Relaxed structures from a DFT study of interstitial H at the As core of the 90° Shockley partial in GaAs (F-43m)

They can include metastable forms and reference structures, such as a clean host or a free molecule. Learned potentials proposed many of the starting structures, and made any amorphous part.

The defect in the dipole's cell (As288Ga288H, charge -2, net moment 1 μB), relaxed in r2SCAN:
577
Lattice="19.6274 -19.6999 0.0151 21.968 19.6999 -0.0305 0 0 16.0337" pbc="T T T"
As 20.439 -16.825 0.019
Ga 22.727 -15.994 0.017
As 15.682 -13.533 0.01
As 22.628 -13.536 0.011
Ga 18.002 -12.711 0.013
As 10.982 -10.255 0.018
As 17.971 -10.25 0.01
As 24.883 -10.23 0.002
Ga 20.291 -9.432 0.009
As 20.327 -6.974 0.01
As 27.207 -6.98 0.001
Ga 29.514 -6.189 0.015
Ga 8.598 -6.118 0.017
Ga 15.703 -6.14 0.004
Ga 22.646 -6.148 0.007
As 8.506 -3.661 0.019
As 15.83 -3.684 0
As 22.768 -3.69 0.008
As 29.569 -3.736 0.004
Ga 3.82 -2.868 0.019
Ga 18.19 -2.868 0.008
Ga 25.093 -2.862 0.002
As 18.532 -0.424 0.01
Ga 1.146 0.418 0.045
Ga 20.857 0.419 0.005
As 35.453 2.821 -0.012
As 21.142 2.87 0.003
As 14.359 3.003 -0.007
Ga 30.596 3.623 0.029
Ga 23.477 3.702 0.003
Ga 37.761 3.706 -0.013
Ga 16.642 3.753 0.002
As 30.602 6.109 0.002
As 16.712 6.187 0.002
As 23.584 6.16 0
Ga 19.005 6.996 -0.002
Ga 25.917 6.97 0.003
Ga 32.942 6.952 -0.009
As 12.132 9.421 -0.012
As 19.025 9.442 -0.002
As 25.949 9.434 -0.003
Ga 14.439 10.191 0.002
Ga 21.324 10.264 -0.006
Ga 28.276 10.257 0.002
As 14.422 12.619 0.02
As 21.287 12.717 -0.01
As 28.25 12.723 -0.009
Ga 23.589 13.542 -0.011
As 23.485 15.996 -0.016
Ga 31.891 -3.029 0.136
As 3.479 -0.415 0.093
Ga 7.915 0.399 0.061
Ga 13.883 0.622 0.275
As 32.475 -0.636 0.538
Ga 11.643 0.613 1.308
As 34.75 -0.609 1.702
Ga 12.178 -6.053 1.945
As 12.24 -3.569 1.854
As 10.97 2.934 1.898
Ga 8.706 7.02 1.948
As 16.983 -16.819 2.017
Ga 19.286 -15.987 2.022
As 19.172 -13.533 2.016
As 26.049 -13.501 1.992
Ga 14.468 -12.752 2.015
Ga 21.477 -12.712 2.013
As 14.466 -10.266 2.009
As 21.444 -10.257 2.01
As 28.306 -10.249 1.991
Ga 30.612 -9.486 2.004
Ga 9.819 -9.395 2.027
Ga 16.8 -9.436 2.016
Ga 23.746 -9.424 2.01
As 30.601 -7.059 2.017
As 16.841 -6.966 2.021
As 23.777 -6.972 2.009
As 9.83 -6.901 2.016
Ga 19.179 -6.152 2.016
Ga 26.084 -6.153 2.004
As 5.033 -3.672 2.03
As 19.308 -3.692 2.022
As 26.184 -3.699 2.007
Ga 35.119 -3.03 1.978
Ga 21.649 -2.856 2.012
Ga 28.501 -2.904 2.014
Ga 14.682 -2.81 1.982
As 21.984 -0.41 2.002
As 28.763 -0.444 1.996
Ga 17.494 0.411 2.036
Ga 24.357 0.417 1.976
Ga 39.284 0.427 1.984
As 4.244 2.873 2.006
As 17.716 2.869 2.006
As 24.641 2.869 1.995
Ga 34.152 3.553 1.989
Ga 20.02 3.7 2.009
Ga 27.02 3.653 2.01
Ga 6.496 3.758 1.964
Ga 13.212 3.824 1.97
As 27.092 6.13 1.999
As 34.102 6.062 1.988
As 13.272 6.242 2.001
As 20.129 6.156 2.003
Ga 29.44 6.937 2.024
Ga 15.578 6.987 2.007
Ga 22.44 6.985 2.005
As 15.584 9.42 2.014
As 22.475 9.444 2.001
As 29.464 9.427 2.004
Ga 17.871 10.248 2.003
Ga 24.79 10.269 2
As 17.832 12.695 2.001
As 24.765 12.73 1.996
Ga 20.118 13.525 1.993
Ga 27.084 13.566 2
As 20.009 15.977 1.983
Ga 22.288 16.816 1.984
As 21.974 19.274 1.993
Ga 32.911 -6.343 2.058
As 32.89 -3.937 2.129
Ga 7.351 -2.793 2.067
As 15.206 -0.399 2.062
Ga 4.668 0.425 2.078
As 31.696 2.786 2.072
As 7.048 -0.338 2.21
Ga 31.04 0.4 2.182
As 11.755 -0.362 3.635
H 33.264 -0.675 3.671
Ga 11.192 -2.751 3.915
As 38.105 -0.434 3.932
Ga 35.721 0.382 3.932
Ga 9.86 3.807 3.928
As 9.849 6.238 3.943
As 20.443 -16.824 4.024
Ga 22.733 -15.993 4.026
As 15.671 -13.552 4.016
As 22.622 -13.541 4.018
Ga 17.994 -12.724 4.018
Ga 24.913 -12.712 4.01
As 10.982 -10.272 4.023
As 17.97 -10.263 4.015
As 24.872 -10.264 4.011
Ga 27.167 -9.454 4.001
Ga 13.302 -9.395 4.005
Ga 20.289 -9.441 4.014
As 20.329 -6.984 4.013
As 27.167 -7.02 4.011
As 13.323 -6.904 3.984
Ga 29.466 -6.255 4.02
Ga 15.678 -6.112 4.023
Ga 22.644 -6.148 4.012
Ga 8.676 -6.007 4.027
As 29.449 -3.834 4.044
As 22.768 -3.695 4.009
As 36.223 -3.749 4.03
As 15.774 -3.645 4.032
As 8.704 -3.498 4.033
Ga 3.788 -2.878 4.021
Ga 18.157 -2.851 4.021
Ga 25.089 -2.862 4.018
As 3.452 -0.422 4.023
As 25.405 -0.42 4.005
Ga 1.131 0.419 4.007
Ga 14.052 0.397 4.049
Ga 20.86 0.417 4.026
As 28.147 2.815 4.035
As 35.405 2.833 3.989
As 14.285 2.871 3.958
As 21.155 2.869 4.006
As 7.578 3 3.993
Ga 16.581 3.684 4.003
Ga 23.493 3.696 4.004
Ga 37.738 3.685 3.982
As 16.683 6.139 4.01
As 30.596 6.087 4.048
As 23.599 6.16 4.001
Ga 32.939 6.928 4.004
Ga 12.139 7.026 4.002
Ga 18.982 6.966 4.007
Ga 25.932 6.981 4.001
As 19.011 9.419 4.005
As 12.13 9.451 4.006
As 25.973 9.453 3.998
Ga 14.443 10.199 4.027
Ga 21.31 10.252 4.003
Ga 28.305 10.294 4.004
As 21.273 12.707 3.999
As 28.311 12.78 3.997
Ga 16.682 13.501 4.01
Ga 23.574 13.532 3.996
As 23.461 15.986 3.99
Ga 18.847 16.813 3.981
Ga 31.726 -3.128 4.114
As 18.512 -0.408 4.078
Ga 27.764 0.35 4.115
Ga 30.55 3.594 4.092
As 14.422 12.622 4.054
As 31.836 -0.695 4.192
Ga 8.082 0.612 4.294
Ga 10.317 0.604 5.332
As 10.945 2.928 5.908
As 16.954 -16.829 6.022
Ga 19.266 -16.001 6.025
As 19.16 -13.543 6.025
As 26.047 -13.5 6.027
Ga 14.492 -12.723 6.021
Ga 21.468 -12.722 6.023
As 21.434 -10.265 6.021
As 28.31 -10.253 6.002
As 14.478 -10.249 6.006
Ga 30.61 -9.464 6.022
Ga 9.819 -9.404 6.028
Ga 16.809 -9.433 6.017
Ga 23.736 -9.431 6.013
As 16.849 -6.971 6.012
As 23.763 -6.981 6.018
As 30.6 -7.039 6.03
As 9.829 -6.909 6.028
Ga 19.183 -6.157 6.015
Ga 26.068 -6.163 6.017
Ga 12.174 -6.057 6.008
As 5.006 -3.702 6.014
As 19.31 -3.702 6.011
As 26.157 -3.721 6.025
As 12.228 -3.569 6.006
Ga 21.648 -2.867 6.012
Ga 35.069 -2.895 6.026
Ga 7.311 -2.813 6.014
Ga 28.433 -2.828 6.033
As 29.022 -0.483 6.012
As 21.967 -0.42 6.017
As 34.787 -0.441 6.013
Ga 24.29 0.421 6.002
Ga 39.247 0.412 5.963
As 4.238 2.877 6.017
As 17.695 2.863 6.013
As 24.622 2.872 6.013
Ga 34.2 3.638 6.033
Ga 13.235 3.72 5.972
Ga 20.015 3.684 6.007
Ga 26.987 3.691 6.017
Ga 6.501 3.76 6.021
As 20.125 6.146 6.008
As 34.141 6.117 6.008
As 13.259 6.168 5.99
As 27.077 6.156 6.013
Ga 8.711 7.01 5.963
Ga 15.558 6.963 6.014
Ga 22.439 6.972 6.005
Ga 29.425 6.957 6.034
As 15.577 9.403 6.03
As 22.472 9.432 6.004
As 29.459 9.439 6.014
Ga 17.867 10.236 6.008
Ga 24.787 10.254 6.002
As 17.832 12.683 6.007
As 24.755 12.713 5.996
Ga 20.114 13.533 6
Ga 27.071 13.543 5.994
As 20.006 15.989 5.992
Ga 22.287 16.826 5.992
As 21.982 19.285 5.979
Ga 32.901 -6.278 6.07
As 32.865 -3.859 6.117
Ga 14.638 -2.782 6.059
As 6.76 -0.402 6.095
Ga 4.482 0.414 6.056
Ga 17.318 0.417 6.075
As 31.856 2.787 6.09
As 14.925 -0.332 6.2
Ga 32.379 0.368 6.315
As 10.205 -0.387 7.638
Ga 10.817 -2.776 7.914
Ga 27.736 0.354 7.87
Ga 9.875 3.777 7.928
As 20.433 -16.828 8.03
Ga 22.722 -15.998 8.03
As 15.675 -13.541 8.029
As 22.623 -13.541 8.026
Ga 17.995 -12.716 8.031
Ga 24.904 -12.68 8.018
As 10.977 -10.27 8.035
As 17.966 -10.255 8.027
As 24.873 -10.24 8.018
Ga 13.308 -9.428 8.014
Ga 20.285 -9.438 8.025
Ga 27.175 -9.439 8.006
As 13.352 -6.951 7.991
As 20.317 -6.981 8.026
As 27.185 -7.001 8.017
Ga 22.633 -6.154 8.023
Ga 29.483 -6.21 8.032
Ga 8.598 -6.12 8.032
Ga 15.699 -6.145 8.019
As 29.505 -3.779 8.02
As 36.214 -3.764 8.012
As 8.507 -3.662 8.034
As 15.827 -3.688 8.015
As 22.744 -3.699 8.026
Ga 3.817 -2.867 8.03
Ga 18.187 -2.872 8.02
Ga 25.059 -2.863 8.014
As 18.525 -0.428 8.02
As 25.376 -0.42 8.004
As 38.224 -0.434 8
Ga 1.127 0.414 8.041
Ga 20.846 0.417 8.007
Ga 35.899 0.353 8.013
As 28.136 2.814 8.005
As 35.436 2.808 8.02
As 7.633 2.881 8.001
As 21.14 2.867 8.016
As 14.361 3.002 8.009
Ga 23.477 3.697 8.014
Ga 37.738 3.698 8.009
Ga 16.644 3.751 8.017
As 30.592 6.073 8.029
As 9.843 6.21 7.962
As 16.714 6.185 8.019
As 23.585 6.157 8.015
Ga 32.929 6.93 8.013
Ga 12.141 6.991 7.99
Ga 19.007 6.994 8.012
Ga 25.916 6.972 8.019
As 12.134 9.421 7.997
As 19.025 9.441 8.012
As 25.949 9.435 8.013
Ga 14.432 10.216 8.032
Ga 21.323 10.265 8.007
Ga 28.277 10.254 8.02
As 21.285 12.718 8.002
As 28.25 12.721 8.007
Ga 16.679 13.496 8.006
Ga 23.587 13.542 8.001
As 23.482 15.997 7.993
Ga 18.842 16.806 8
Ga 31.792 -3.025 8.147
As 3.467 -0.415 8.096
Ga 7.916 0.399 8.075
Ga 30.547 3.569 8.066
As 14.404 12.65 8.065
Ga 13.886 0.621 8.289
As 32.265 -0.672 8.516
Ga 11.644 0.612 9.323
As 12.24 -3.571 9.87
As 34.667 -0.521 9.911
As 10.971 2.934 9.914
As 16.983 -16.824 10.03
Ga 19.282 -15.99 10.035
As 19.171 -13.536 10.031
As 26.049 -13.503 10.006
Ga 14.463 -12.757 10.034
Ga 21.475 -12.716 10.029
As 14.463 -10.271 10.027
As 21.438 -10.261 10.026
As 28.309 -10.252 10.004
Ga 30.62 -9.494 10.015
Ga 9.817 -9.398 10.041
Ga 16.797 -9.439 10.033
Ga 23.74 -9.431 10.026
As 30.61 -7.072 10.017
As 16.835 -6.97 10.039
As 23.764 -6.981 10.025
As 9.829 -6.903 10.031
Ga 19.172 -6.156 10.033
Ga 26.069 -6.167 10.019
Ga 12.177 -6.054 9.96
As 5.032 -3.671 10.042
As 19.294 -3.697 10.041
As 26.153 -3.716 10.018
Ga 21.63 -2.862 10.029
Ga 28.459 -2.917 10.023
Ga 35.108 -2.916 10.022
Ga 14.682 -2.811 9.998
As 28.682 -0.459 9.964
As 21.92 -0.411 10.033
Ga 24.26 0.426 9.998
Ga 39.313 0.421 10
As 4.242 2.872 10.018
As 17.717 2.865 10.021
As 24.621 2.871 10.021
Ga 34.157 3.539 10.025
Ga 20.02 3.696 10.023
Ga 27.002 3.665 10.017
Ga 6.495 3.756 9.979
Ga 13.213 3.824 9.986
As 27.083 6.138 10.022
As 34.097 6.053 10.011
As 13.272 6.243 10.016
As 20.13 6.153 10.018
Ga 29.437 6.928 10.04
Ga 8.707 7.018 9.963
Ga 15.578 6.987 10.022
Ga 22.44 6.984 10.018
As 15.585 9.421 10.03
As 22.475 9.443 10.014
As 29.464 9.421 10.023
Ga 17.873 10.248 10.017
Ga 24.79 10.271 10.015
As 17.835 12.693 10.01
As 24.765 12.732 10.009
Ga 20.121 13.526 10.007
Ga 27.083 13.568 10.014
As 20.016 15.975 9.995
Ga 22.293 16.814 9.996
As 21.996 19.272 10.004
Ga 32.892 -6.261 10.103
Ga 7.351 -2.792 10.081
As 15.206 -0.401 10.079
Ga 4.663 0.424 10.084
Ga 17.495 0.407 10.052
As 31.699 2.731 10.102
As 32.865 -3.837 10.17
As 7.045 -0.337 10.221
Ga 30.976 0.343 10.307
As 11.755 -0.362 11.651
Ga 11.192 -2.751 11.931
Ga 35.855 0.394 11.862
Ga 9.86 3.806 11.944
As 20.444 -16.825 12.038
Ga 22.733 -15.995 12.041
As 15.684 -13.542 12.032
As 22.622 -13.544 12.033
Ga 18.002 -12.717 12.033
Ga 24.912 -12.719 12.026
As 10.98 -10.268 12.04
As 17.973 -10.258 12.032
As 24.868 -10.273 12.026
Ga 27.163 -9.471 12.014
Ga 13.302 -9.393 12.021
Ga 20.291 -9.44 12.031
As 20.326 -6.983 12.031
As 27.159 -7.04 12.021
As 13.321 -6.903 12.001
Ga 29.469 -6.321 12.019
Ga 22.639 -6.152 12.028
Ga 15.677 -6.112 12.041
Ga 8.675 -6.005 12.042
As 29.46 -3.911 12.007
As 36.249 -3.755 12.015
As 22.753 -3.699 12.029
As 8.703 -3.496 12.048
Ga 3.793 -2.878 12.035
Ga 18.153 -2.852 12.043
Ga 25.069 -2.875 12.021
As 3.465 -0.422 12.038
As 25.322 -0.422 12.019
As 38.209 -0.428 11.987
Ga 1.15 0.42 12.019
Ga 27.633 0.387 11.958
As 28.142 2.819 12.042
As 35.442 2.839 12.013
As 14.285 2.871 11.975
As 21.146 2.872 12.029
As 7.577 3 12.009
Ga 16.582 3.68 12.019
Ga 23.481 3.705 12.022
Ga 37.756 3.698 11.998
As 16.685 6.133 12.022
As 9.849 6.238 11.959
As 23.594 6.167 12.021
Ga 32.938 6.934 12.016
Ga 12.14 7.024 12.019
Ga 18.984 6.962 12.021
Ga 25.927 6.989 12.018
As 12.133 9.449 12.022
As 19.015 9.414 12.016
As 25.97 9.46 12.016
Ga 14.443 10.206 12.038
Ga 21.313 10.25 12.018
Ga 28.303 10.298 12.017
As 21.278 12.704 12.011
As 28.309 12.784 12.012
Ga 16.694 13.501 12.019
Ga 23.578 13.531 12.011
As 23.467 15.985 12.003
Ga 18.873 16.817 11.999
As 15.771 -3.645 12.052
As 18.497 -0.408 12.107
Ga 14.053 0.396 12.067
Ga 20.838 0.421 12.063
Ga 30.576 3.579 12.103
As 30.597 6.078 12.067
As 14.429 12.632 12.059
Ga 31.684 -3.042 12.177
Ga 8.078 0.611 12.309
As 31.174 -0.638 12.662
Ga 10.314 0.603 13.348
As 28.894 -0.608 13.797
As 34.866 -0.465 13.885
As 10.943 2.927 13.925
As 16.974 -16.825 14.039
Ga 19.278 -15.995 14.044
As 19.167 -13.538 14.041
As 26.048 -13.5 14.044
Ga 14.509 -12.706 14.034
Ga 21.474 -12.72 14.04
As 21.436 -10.264 14.038
As 28.313 -10.253 14.019
As 14.485 -10.236 14.023
Ga 30.615 -9.471 14.043
Ga 9.818 -9.398 14.042
Ga 16.816 -9.425 14.034
Ga 23.737 -9.436 14.029
As 16.853 -6.965 14.03
As 23.761 -6.988 14.033
As 30.61 -7.044 14.046
As 9.829 -6.905 14.044
Ga 19.187 -6.152 14.035
Ga 26.068 -6.19 14.029
Ga 12.174 -6.055 14.025
As 5.006 -3.701 14.033
As 19.313 -3.698 14.033
As 26.138 -3.746 14.03
As 12.227 -3.567 14.024
Ga 28.443 -3.007 13.995
Ga 21.65 -2.864 14.036
Ga 35.101 -2.929 14.002
Ga 7.311 -2.813 14.032
As 21.969 -0.416 14.048
Ga 24.288 0.435 14.036
Ga 39.334 0.423 13.981
As 4.237 2.878 14.035
As 17.693 2.863 14.033
As 24.617 2.882 14.031
Ga 13.233 3.719 13.989
Ga 20.011 3.688 14.029
Ga 26.98 3.693 14.017
Ga 34.249 3.682 14.03
Ga 6.5 3.759 14.039
As 20.123 6.148 14.028
As 34.157 6.149 14.021
As 13.258 6.168 14.008
As 27.077 6.158 14.028
Ga 8.712 7.01 13.981
Ga 15.56 6.956 14.025
Ga 22.436 6.976 14.025
Ga 29.424 6.967 14.041
As 15.582 9.394 14.033
As 22.471 9.434 14.023
As 29.457 9.447 14.028
Ga 17.873 10.226 14.02
Ga 24.787 10.257 14.021
As 17.847 12.67 14.01
As 24.755 12.715 14.015
Ga 20.126 13.526 14.016
Ga 27.071 13.545 14.011
As 20.027 15.98 14.005
Ga 22.306 16.823 14.012
As 22.041 19.285 14.011
Ga 32.911 -6.283 14.073
As 32.885 -3.854 14.114
Ga 14.636 -2.782 14.079
As 6.761 -0.402 14.114
Ga 4.483 0.415 14.078
Ga 17.313 0.419 14.102
As 31.921 2.809 14.115
As 14.921 -0.331 14.222
Ga 32.613 0.417 14.32
As 10.204 -0.387 15.656
Ga 10.816 -2.775 15.932
Ga 27.886 0.412 15.945
Ga 35.956 0.384 15.868
Ga 9.874 3.776 15.945
Ga 24.91 -12.673 16.036
Ga 13.314 -9.419 16.031
Ga 27.187 -9.426 16.023
As 13.355 -6.944 16.009
As 36.242 -3.793 15.995
As 25.493 -0.418 15.971
As 38.257 -0.436 15.989
As 7.632 2.881 16.019
As 28.186 2.856 15.997
As 9.842 6.21 15.98
Ga 12.139 6.991 16.01
Ga 16.697 13.468 16.008
Ga 18.862 16.798 16.005
